Relaxed crystal structures

RbEuS4 (P4/nbm), relaxed in r2SCAN+rVV10:
{"group": "P4/nbm", "origin": 2, "cell": {"a": 5.981, "c": 8.375}, "sites": [["Rb", "2a", 0.25, 0.25, 0], ["Eu", "2b", 0.25, 0.25, 0.5], ["S", "8m", 0.127, 0.873, 0.2927]]}

RbK3S6 (Cm), relaxed in r2SCAN+rVV10:
{"group": "Cm", "cell": {"a": 9.902, "b": 7.361, "c": 7.423, "beta": 90.6}, "sites": [["K", "2a", 0.103, 0, 0.39], ["K", "2a", 0.8941, 0, 0.8902], ["Rb", "2a", 0.4308, 0, 0.1689], ["K", "2a", 0.5727, 0, 0.6672], ["S", "2a", 0.2047, 0, 0.8405], ["S", "2a", 0.7925, 0, 0.3505], ["S", "4b", 0.1599, 0.2258, 0.0002], ["S", "4b", 0.8358, 0.2262, 0.5119]]}

RbBa3S4 (Pm-3m), relaxed in r2SCAN:
{"group": "Pm-3m", "cell": {"a": 6.465}, "sites": [["Rb", "1a", 0, 0, 0], ["Ba", "3c", 0, 0.5, 0.5], ["S", "1b", 0.5, 0.5, 0.5], ["S", "3d", 0.5, 0, 0]]}

RbAlS2 (I4/mcm), relaxed in r2SCAN+rVV10:
{"group": "I4/mcm", "cell": {"a": 7.922, "c": 6.208}, "sites": [["Rb", "4a", 0, 0, 0.25], ["Al", "4b", 0, 0.5, 0.25], ["S", "8h", 0.1498, 0.6498, 0]]}

RbAlS8 (I-4), relaxed in r2SCAN+rVV10:
{"group": "I-4", "cell": {"a": 6.677, "c": 12.852}, "sites": [["Al", "2a", 0, 0, 0], ["Rb", "2b", 0, 0, 0.5], ["S", "8g", 0.2479, 0.11, 0.1072], ["S", "8g", 0.0698, 0.1352, 0.2405]]}

CsRbS8 (C2), relaxed in r2SCAN:
{"group": "C2", "cell": {"a": 9.323, "b": 10.16, "c": 9.749, "beta": 126.77}, "sites": [["Rb", "2b", 0, 0.869, 0.5], ["Cs", "2b", 0, 0.3359, 0.5], ["S", "4c", 0.1123, 0.1764, 0.1228], ["S", "4c", 0.2793, 1.032, 0.1197], ["S", "4c", 0.5139, 0.1162, 0.1963], ["S", "4c", 0.7001, 0.1062, 0.4576]]}

RbBS8 (C2), relaxed in r2SCAN+rVV10:
{"group": "C2", "cell": {"a": 11.603, "b": 6.903, "c": 7.164, "beta": 121.51}, "sites": [["Rb", "2a", 0, 0, 0], ["B", "2b", 0, 0.4404, 0.5], ["S", "4c", 0.0508, 0.6266, 0.3557], ["S", "4c", 0.1439, 0.4719, 0.2234], ["S", "4c", 0.137, 0.2952, 0.7421], ["S", "4c", 0.1556, 0.0315, 0.6105]]}

RbBS8 (C2), relaxed in r2SCAN:
{"group": "C2", "cell": {"a": 11.688, "b": 6.992, "c": 7.307, "beta": 120.41}, "sites": [["Rb", "2a", 0, 0, 0], ["B", "2b", 0, 0.4377, 0.5], ["S", "4c", 0.0478, 0.6232, 0.3543], ["S", "4c", 0.1455, 0.4779, 0.2269], ["S", "4c", 0.1336, 0.2945, 0.7327], ["S", "4c", 0.1573, 0.0352, 0.6069]]}

RbBS4 (C2/c), relaxed in r2SCAN+rVV10:
{"group": "C2/c", "cell": {"a": 7.159, "b": 14.127, "c": 6.841, "beta": 121.07}, "sites": [["Rb", "4e", 0, 0.3439, 0.25], ["B", "4e", 0, 0.0331, 0.25], ["S", "8f", 1.118, 0.122, 1.1302], ["S", "8f", 0.2418, 0.9612, 0.4726]]}

RbBS6 (P-4), relaxed in r2SCAN:
{"group": "P-4", "cell": {"a": 5.489, "c": 7.491}, "sites": [["B", "1a", 0, 0, 0], ["Rb", "1d", 0.5, 0.5, 0.5], ["S", "4h", 0.244, 0.1944, 0.1166], ["S", "2g", 0.5, 0, 0.2621]]}

Rb2Se2S (Cmc21), relaxed in r2SCAN+rVV10:
{"group": "Cmc2_1", "cell": {"a": 7.662, "b": 10.991, "c": 7.712}, "sites": [["Rb", "4a", 0, 0.101, 0.39], ["Rb", "4a", 0, 0.412, 0.1437], ["S", "4a", 0, 0.1963, 0.839], ["Se", "8b", 0.2362, 0.1576, 0.0036]]}
